Relaxed crystal structures

Re3C (R-3m), relaxed in r2SCAN:
{"group": "R-3m", "cell": {"a": 2.821, "c": 21.638}, "sites": [["Re", "3a", 0, 0, 0], ["Re", "6c", 0, 0, 0.2301], ["C", "3b", 0, 0, 0.5]]}

Re3C (P63/mmc), relaxed in r2SCAN:
{"group": "P6_3/mmc", "cell": {"a": 2.834, "c": 14.21}, "sites": [["Re", "2a", 0, 0, 0], ["Re", "4f", "1/3", "2/3", 0.1528], ["C", "2b", 0, 0, 0.25]]}

W2OsC (R-3m), relaxed in r2SCAN:
{"group": "R-3m", "cell": {"a": 2.986, "c": 20.185}, "sites": [["Os", "3a", 0, 0, 0], ["W", "6c", 0, 0, 0.2255], ["C", "3b", 0, 0, 0.5]]}

TaVC2 (R-3m), no spin, relaxed in r2SCAN:
{"group": "R-3m", "cell": {"a": 3.067, "c": 14.839}, "sites": [["Ta", "3a", 0, 0, 0], ["V", "3b", 0, 0, 0.5], ["C", "6c", 0, 0, 0.2462]]}

Cr2ReC (R-3m), relaxed in r2SCAN:
{"group": "R-3m", "cell": {"a": 2.787, "c": 19.53}, "sites": [["Re", "3a", 0, 0, 0], ["Cr", "6c", 0, 0, 0.2231], ["C", "3b", 0, 0, 0.5]]}

Cr2ReC (R-3m), no spin, relaxed in r2SCAN:
{"group": "R-3m", "cell": {"a": 2.782, "c": 19.427}, "sites": [["Re", "3a", 0, 0, 0], ["Cr", "6c", 0, 0, 0.2226], ["C", "3b", 0, 0, 0.5]]}

Cr2OsC (R-3m), relaxed in r2SCAN:
{"group": "R-3m", "cell": {"a": 2.779, "c": 19.517}, "sites": [["Os", "3a", 0, 0, 0], ["Cr", "6c", 0, 0, 0.2238], ["C", "3b", 0, 0, 0.5]]}

Cr2OsC (R-3m), no spin, relaxed in r2SCAN:
{"group": "R-3m", "cell": {"a": 2.774, "c": 19.229}, "sites": [["Os", "3a", 0, 0, 0], ["Cr", "6c", 0, 0, 0.2225], ["C", "3b", 0, 0, 0.5]]}
